Relaxed structures: amorphous Hf46La38Ta16 oxide

A learned potential made each cell by melting and quenching, and DFT then relaxed it at 0 K.

A cell of the glass, with its volume free (Hf16La14O68Ta6), relaxed in r2SCAN+rVV10:
104
Lattice="11.3616 0 0 0 11.3616 0 0 0 11.3616" pbc="T T T"
La 7.021 10.907 0.081
Hf 2.581 6.595 0.275
O 9.234 1.746 0.405
La 9.239 5.767 0.618
O 9.118 10.094 0.579
O 2.69 4.646 0.713
O 7.084 6.406 0.932
O 4.431 7.012 0.935
O 0.439 9.739 0.889
O 3.678 2.209 1.073
O 2.982 10.182 1.084
O 10.902 4.092 1.285
O 5.499 4.028 1.576
Hf 4.237 0.283 1.669
O 0.224 1.204 1.708
O 6.129 1.474 1.915
O 1.7 7.233 1.875
Hf 10.384 10.748 1.957
O 5.605 10.215 2.115
Hf 9.905 2.557 2.155
O 10.279 7.07 2.173
Ta 3.671 3.895 2.334
O 1.908 3.189 2.699
O 8.368 3.593 2.888
La 5.877 6.823 2.86
O 9.226 0.692 3.137
La 0.742 5.365 3.169
O 3.624 5.562 3.191
La 2.271 9.108 3.153
O 3.039 0.473 3.354
Hf 6.459 3.118 3.356
O 9.663 9.524 3.425
Hf 1.223 1.499 3.596
O 0.386 10.976 3.783
La 6.986 10.996 3.787
O 10.948 2.803 3.893
O 4.395 2.982 3.869
Ta 9.844 7.589 3.907
O 6.26 4.95 4.267
O 7.922 7.536 4.288
O 0.533 7.897 4.305
O 4.38 8.032 4.429
O 10.122 5.721 4.451
O 6.78 1.812 4.847
Hf 10.034 11.18 5.081
O 1.893 4.932 5.215
O 5.2 10.587 5.386
La 9.263 3.706 5.494
O 1.572 1.995 5.604
La 4.24 5.463 5.593
La 4.061 1.309 5.707
O 2.464 9.426 5.703
O 8.265 10.527 5.654
O 9.956 8.081 5.908
O 9.81 1.431 6.143
Ta 4.351 9.016 6.081
Hf 0.575 8.656 6.199
Hf 8.079 7.486 6.415
Ta 1.627 3.679 6.622
O 6.14 8.121 6.582
O 11.214 10.444 6.571
O 3.637 3.386 6.692
O 11.121 4.016 6.88
O 8.433 5.621 7.084
O 3.675 7.466 7.114
La 7.608 0.733 7.365
O 5.52 4.69 7.547
O 2.732 0.466 7.636
O 5.367 1.242 7.71
O 2.425 5.305 7.712
O 0.668 7.55 7.818
O 8.176 2.957 8.032
O 8.334 8.599 8.011
La 0.482 0.876 8.137
O 4.633 9.835 8.094
O 1.807 3.093 8.52
Hf 7.238 4.743 8.556
Hf 2.452 7.084 8.642
Hf 3.936 4.164 8.681
Hf 6.35 8.807 8.669
La 10.857 5.34 8.869
Hf 4.142 0.425 8.979
O 6.759 6.702 9.033
O 9.467 0.711 9.053
O 7.178 10.539 9.188
O 0.46 10.134 9.45
O 4.053 2.505 9.796
O 10.913 2.864 9.815
O 3.906 6.067 9.776
La 9.743 9.211 9.756
Ta 9.053 2.34 9.951
O 8.739 4.377 10.048
O 1.287 6.017 10.122
O 5.836 4.405 10.189
O 9.881 7.016 10.187
O 2.52 8.418 10.311
O 2.184 0.47 10.357
O 7.103 1.902 10.396
O 5.997 8.586 10.609
Hf 5.742 6.564 10.824
Ta 1.72 10.062 10.923
O 4.888 0.404 11.009
Hf 5.476 2.629 11.286
La 1.45 2.747 11.295

A cell of the glass, with its volume free (Hf16La13O64Ta5), relaxed in r2SCAN+rVV10:
98
Lattice="10.9706 0 0 0 10.9706 0 0 0 10.9706" pbc="T T T"
O 9.478 5.387 0.016
O 2.404 10.734 0.179
La 3.564 2.4 0.412
O 6.188 2.014 0.495
La 2.476 6.196 0.54
O 4.267 4.738 0.587
O 5.56 8.802 0.599
O 6.763 5.211 0.672
Hf 6.862 7.22 0.669
O 1.715 3.921 0.908
La 8.423 3.601 1.115
O 0.177 10.471 1.394
O 4.376 10.795 1.619
O 2.422 8.564 1.846
O 10.417 2.421 1.921
O 8.334 7.774 2.006
Ta 2.073 10.453 2.08
Hf 6.158 1.13 2.337
La 10.569 8.077 2.285
O 1.97 1.474 2.459
O 5.998 6.867 2.519
O 4.468 2.369 2.652
Hf 0.997 3.447 2.705
O 7.795 10.968 2.786
La 5.237 4.651 3.048
O 7.104 2.775 3.079
O 3.338 6.104 3.169
La 4.411 8.432 3.228
O 0.685 5.395 3.262
O 8.839 5.476 3.265
La 10.217 0.732 3.479
O 0.766 9.742 3.591
Hf 7.613 7.112 3.811
O 3.203 10.575 3.907
O 9.051 8.945 4.23
Hf 3.524 1.685 4.306
O 2.339 3.397 4.328
O 5.779 0.593 4.423
O 10.653 3.156 4.487
O 6.361 8.63 4.483
Hf 2.083 6.169 4.745
Hf 7.448 10.268 4.667
Hf 9.991 5.147 4.826
O 6.464 5.645 4.857
O 0.154 7.189 4.902
O 1.293 0.954 5.031
O 2.78 8.053 4.953
O 4.841 3.204 5.232
O 8.724 0.873 5.292
Hf 1.852 9.885 5.33
La 7.08 2.594 5.537
O 8.697 6.755 5.645
Hf 1.134 2.714 6.037
O 0.705 4.922 6.132
Hf 9.887 8.337 6.095
O 8.596 4.278 6.177
O 3.162 1.731 6.41
O 3.263 5.469 6.358
O 0.111 9.969 6.461
O 8.311 9.742 6.648
Hf 7.159 5.919 6.791
O 2.998 9.798 7.028
O 6.33 7.667 7.114
Hf 4.155 3.58 7.159
Hf 9.483 0.476 7.29
O 10.673 2.087 7.273
O 1.65 7.343 7.468
O 5.437 1.667 7.576
O 2.153 3.549 7.711
O 5.679 4.849 7.668
La 4.151 7.616 7.831
O 7.973 1.689 7.864
Ta 1.69 5.493 7.875
Hf 3.694 0.45 7.973
O 9.989 7.973 8.112
La 9.283 3.727 8.491
O 8.37 5.95 8.47
La 7.34 9.07 8.736
O 1.969 0.635 8.832
O 4.949 9.678 8.81
O 0.136 5.382 8.912
La 1.017 9.255 8.894
O 10.074 10.702 9.037
O 3.11 5.706 9.153
O 4.498 3.203 9.285
Ta 6.384 1.721 9.363
O 7.13 3.518 9.605
O 7.173 0.135 9.82
Ta 9.753 6.747 9.767
O 5.796 6.86 9.797
O 4.537 0.746 9.918
Hf 5.58 4.871 9.957
O 3.107 8.434 10.074
O 9.506 2.475 10.344
O 8.401 7.94 10.443
La 0.18 1.159 10.627
O 0.281 7.585 10.722
Ta 4.232 9.853 10.701

A cell of the glass, with its volume free (Hf15La12O63Ta6), relaxed in r2SCAN+rVV10:
96
Lattice="11.0555 0 0 0 11.0555 0 0 0 11.0555" pbc="T T T"
La 7.66 2.168 0.136
La 9.579 6.861 0.142
Hf 4.337 7.958 0.111
O 10.825 9.09 0.113
O 9.553 0.668 0.297
La 4.176 3.591 0.331
Hf 7.031 9.782 0.265
O 1.999 4.463 0.586
O 7.184 6.415 0.554
Hf 3.661 0.406 0.866
O 0.796 6.677 0.93
O 5.358 1.64 1.124
Ta 1.266 8.645 1.078
O 2.03 10.345 1.121
Hf 0.81 2.821 1.383
O 9.48 3.586 1.45
O 8.491 8.751 1.471
O 2.613 2.019 1.568
O 5.776 8.388 1.576
O 3.079 7.692 1.735
O 7.381 0.046 1.798
Hf 2.136 5.74 2.265
O 6.758 3.404 2.352
O 3.989 4.953 2.415
Hf 7.367 7.408 2.431
La 9.867 10.717 2.37
O 9.072 6.201 2.463
O 4.347 10.808 2.64
Ta 8.358 4.418 2.676
O 11.007 1.654 2.75
O 0.415 8.755 2.802
Hf 5.967 0.967 3.033
O 0.965 4.275 2.976
O 6.713 5.698 3.504
La 4.474 8.592 3.726
Hf 5.168 4.274 3.88
O 4.731 2.332 3.986
O 2.338 6.748 4.094
O 7.225 8.293 4.214
O 7.517 1.305 4.326
O 8.888 3.917 4.376
O 2.601 9.556 4.559
O 5.539 10.642 4.747
La 0.087 3.13 4.81
Hf 0.836 8.728 4.824
O 10.249 10.035 4.887
La 3.349 0.662 5.06
O 1.157 1.193 5.304
O 3.845 4.848 5.334
O 6.371 4.09 5.581
La 7.615 10.144 5.575
O 5.06 7.459 5.768
Hf 7.758 2.583 5.873
Ta 2.3 5.983 5.922
La 7.445 6.263 5.882
O 9.475 1.557 6.03
O 0.711 7.107 5.961
O 1.343 4.489 6.349
Hf 10.905 0.243 6.464
O 8.717 8.181 6.639
O 1.127 9.688 6.712
O 8.662 4.241 7.023
O 6.49 1.772 7.156
O 3.518 1.533 7.34
La 4.821 3.694 7.432
O 6.233 9.288 7.38
O 3.06 6.711 7.578
Ta 4.962 7.893 7.598
O 5.92 6.045 7.769
O 0.409 1.626 7.89
O 3.655 9.296 7.997
O 9.815 10.355 8.157
Ta 9.299 8.38 8.394
La 5.262 0.153 8.576
Hf 1.695 9.137 8.554
Hf 2.175 1.92 8.848
Ta 9.241 4.237 8.836
O 8.583 6.498 8.808
O 0.039 7.835 8.774
O 2.884 3.781 8.972
O 9.26 2.375 9.207
O 1.372 10.854 9.346
O 10.791 4.967 9.508
O 5.623 7.827 9.525
Hf 10.507 0.754 9.647
O 5.744 3.878 9.599
La 1.862 5.76 9.649
Hf 6.412 5.817 9.825
O 8.276 8.838 9.916
O 7.03 0.265 10.047
O 3.693 1.327 10.058
O 8.063 4.482 10.241
O 2.448 8.179 10.297
O 0.768 2.11 10.495
O 4.436 5.973 10.699
O 4.868 9.983 10.886

A cell of the glass, with its volume free (Hf16La14O68Ta6), relaxed in r2SCAN+rVV10:
104
Lattice="11.3805 0 0 0 11.3805 0 0 0 11.3805" pbc="T T T"
O 0.397 3.139 0.275
Ta 10.653 8.009 0.389
Ta 3.913 0.869 0.463
O 8.781 2.848 0.62
O 2.665 4.605 0.793
O 0.288 9.775 0.883
O 5.979 8.583 1.013
Hf 0.677 5.052 1.095
O 10.263 6.171 1.057
O 5.758 0.015 1.218
O 1.134 7.324 1.152
Hf 2.15 9.139 1.249
O 7.612 5.468 1.443
O 9.363 8.973 1.352
Hf 10.554 2.07 1.592
O 5.192 4.279 1.662
O 3.317 10.796 1.687
La 6.814 2.492 1.764
O 3.694 2.056 1.887
La 5.804 6.572 2.214
O 3.725 8.173 2.227
Hf 5.168 9.852 2.355
O 10.871 3.867 2.517
O 0.476 0.833 2.561
Hf 3.365 4.117 2.59
O 9.192 1.048 2.899
O 1.576 5.374 3.002
La 9.175 5.337 3.153
O 1.54 9.228 3.244
La 10.623 10.341 3.238
O 6.839 9.464 3.441
O 7.963 3.376 3.531
Hf 2.289 7.239 3.549
O 3.972 5.814 3.588
La 2.363 0.805 3.929
O 2.554 3.033 4.028
O 9.3 7.708 4.141
O 4.415 10.599 4.229
O 6.436 6.827 4.591
Hf 8.601 1.84 4.704
O 6.557 1.212 4.839
O 0.763 7.312 4.895
Hf 7.563 8.408 4.918
O 3.476 7.809 5.106
O 5.193 4.156 5.315
O 0.534 10.891 5.318
La 0.996 4.099 5.351
O 10.153 5.292 5.375
O 9.252 0.064 5.608
Hf 4.497 6.104 5.616
O 10.29 2.483 5.694
Ta 5.4 11.108 5.766
O 4.294 1.424 5.895
Hf 10.385 7.207 5.868
O 1.45 1.775 6.161
Ta 5.807 2.687 6.199
O 7.651 3.07 6.24
La 1.92 9.212 6.204
O 6.827 9.884 6.157
O 2.811 5.425 6.425
O 9.054 8.72 6.497
Hf 11.061 0.835 6.739
O 4.258 10.425 7.073
O 5.59 6.625 7.267
O 6.538 0.669 7.426
La 9.373 4.165 7.36
O 0.265 7.958 7.366
Hf 8.389 10.824 7.375
O 0.391 4.393 7.72
O 9.518 6.504 7.801
La 2.877 1.683 7.952
O 5.141 2.902 7.999
O 10.498 10.469 7.955
O 9.182 1.281 8.086
O 3.377 8.203 8.134
O 2.109 10.711 8.296
La 1.678 6.285 8.474
O 0.46 1.63 8.643
Hf 9.866 8.366 8.569
O 8.212 9.519 8.9
Ta 5.172 7.171 8.994
Ta 3.7 9.883 9.044
Hf 6.156 1.531 9.281
O 2.603 3.607 9.272
O 5.472 8.977 9.521
O 4.554 0.188 9.624
O 7.358 3.119 9.642
Hf 0.617 3.481 9.646
O 9.928 3.659 9.593
O 3.689 6.335 9.771
O 11.363 8.555 10.012
Hf 9.038 1.887 10.084
O 6.299 6.114 10.059
La 0.522 10.972 10.084
O 7.54 0.497 10.278
O 0.619 5.433 10.393
O 9.142 7.615 10.477
La 4.391 4.322 10.631
O 2.78 9.546 10.676
La 8.497 5.283 10.779
O 2.374 1.06 10.857
O 5.205 2.158 11.054
La 7.532 9.627 11.146
O 10.29 0.83 11.265
